Relaxed structures from a DFT study of the aqueous cleavage of the Y-O bond of Y(OH)F(H2O)-OY(OH)2(H2O) (a cluster model of Y2O3) by HCl; 3 further explicit waters, its parts already together

They can include metastable forms and fragments. Learned potentials proposed many of the starting structures.

The reactants' complex (1 Cl, 1 F, 14 H, 9 O and 2 Y atoms, singlet), relaxed in B3LYP-D4 in a continuum of water:
27
pbc="F F F"
O 2.401 -0.313 0.173
Y 0.21 -1.34 0.188
O 1.099 -2.746 1.596
O -1.87 -2.039 0.119
O -0.504 0.682 0.804
Y -1.882 1.779 -0.61
O -3.348 0.006 -0.172
O -1.346 0.953 -2.546
F -3.372 3.241 -0.341
Cl 2.087 2.585 1.314
O -0.17 3.431 -0.597
O 0.218 -1.036 -2.137
O 3.638 -2.121 1.804
H 3.001 -0.831 0.768
H 0.73 -3.583 1.905
H -3.959 0.084 0.577
H -2.226 -2.875 -0.21
H -2.819 -0.877 -0.041
H -1.904 0.909 -3.335
H 2.398 0.613 0.517
H 0.221 1.25 1.135
H 0.601 3.249 0.004
H -0.39 4.369 -0.484
H 1.067 -0.877 -2.578
H -0.399 -0.248 -2.386
H 3.826 -1.807 2.701
H 2.689 -2.459 1.831

The products' complex (1 Cl, 1 F, 14 H, 9 O and 2 Y atoms, singlet), relaxed in B3LYP-D4 in a continuum of water:
27
pbc="F F F"
O 2.352 0.459 -0.424
Y 1.51 -0.95 1.01
O 2.867 -2.053 2.212
O 1.155 -2.401 -0.828
O 1.113 0.922 2.353
Y -1.668 1.89 -0.54
O -0.332 2.554 1.057
O -2.229 -0.277 -0.522
F -2.139 3.144 -2.164
Cl -3.927 2.479 0.77
O 0.219 1.124 -1.756
O -0.773 -1.394 1.28
O -0.773 -1.425 -2.363
H 2.844 1.235 -0.119
H 3.826 -1.983 2.307
H 0.437 -2.11 -1.462
H -0.301 3.462 1.39
H 1.929 -2.612 -1.374
H -1.156 -1.202 2.15
H -0.001 0.298 -2.233
H 0.519 1.626 1.87
H 1.077 0.916 -1.247
H -3.16 -0.526 -0.434
H -1.256 -1.923 -3.039
H -1.398 -0.964 0.588
H -1.454 -1.068 -1.708
H 0.72 0.779 3.227

An intermediate (1 Cl, 1 F, 14 H, 9 O and 2 Y atoms, singlet), relaxed in B3LYP-D4 in a continuum of water:
27
pbc="F F F"
O 1.774 -0.205 -0.692
Y 0.538 -1.605 0.537
O 1.447 -2.467 2.28
O 1.426 -3.431 -0.822
O -0.485 0.202 1.407
Y -1.729 1.638 0.197
O -0.024 3.186 0.742
O -2.884 -0.231 -0.601
F -3.007 2.116 1.804
Cl -2.936 3.328 -1.5
O -0.258 1.127 -1.636
O -1.413 -2.257 -0.274
O 2.375 2.103 0.453
H 2.437 -0.522 -1.32
H 1.207 -3.235 2.815
H 1.179 -3.46 -1.761
H 0.907 2.817 0.649
H 2.383 -3.592 -0.803
H -3.77 -0.405 -0.248
H 0.573 0.606 -1.378
H -0.013 4.07 0.347
H -0.634 0.681 -2.41
H -2.33 -1.11 -0.492
H 2.788 1.916 1.309
H -1.515 -2.947 -0.943
H 2.206 1.203 0.035
H -0.242 0.475 2.303

An intermediate (1 Cl, 1 F, 14 H, 9 O and 2 Y atoms, singlet), relaxed in B3LYP-D4 in a continuum of water:
27
pbc="F F F"
O 2.481 -0.063 0.581
Y 1.053 -1.693 0.395
O 2.093 -3.513 0.514
O 1.016 -1.596 -2.01
O -1.126 -0.647 -0.105
Y -1.311 1.811 0.52
O -1.483 2.161 -1.651
O -0.66 0.839 2.575
F -1.519 3.745 1.298
Cl -3.85 1.074 0.871
O 1.03 2.026 0.259
O 0.079 -1.588 2.376
O -1.165 -0.155 -2.685
H 3.136 0.02 1.288
H 2.379 -4.428 0.59
H 0.303 -1.049 -2.425
H -1.042 2.896 -2.099
H 1.836 -1.4 -2.488
H -0.017 1.329 3.11
H 1.653 1.222 0.403
H -1.864 -1.139 0.294
H 1.324 2.454 -0.56
H -0.344 -0.147 2.562
H -1.304 0.823 -2.399
H 0.486 -1.971 3.165
H -1.885 -0.394 -3.286
H -1.298 -0.62 -1.093

A reactant or product on its own (1 Cl, 1 F, 3 H, 2 O and 1 Y atoms, singlet), relaxed in B3LYP-D4 in a continuum of water:
8
pbc="F F F"
O 1.201 0.559 1.651
Y 0.479 -0.361 -0.088
O -1.441 0.759 -0.824
F 1.966 -0.555 -1.522
Cl -0.242 -2.748 0.63
H 2.078 0.84 1.942
H -1.93 0.44 -1.601
H -2.11 1.066 -0.189
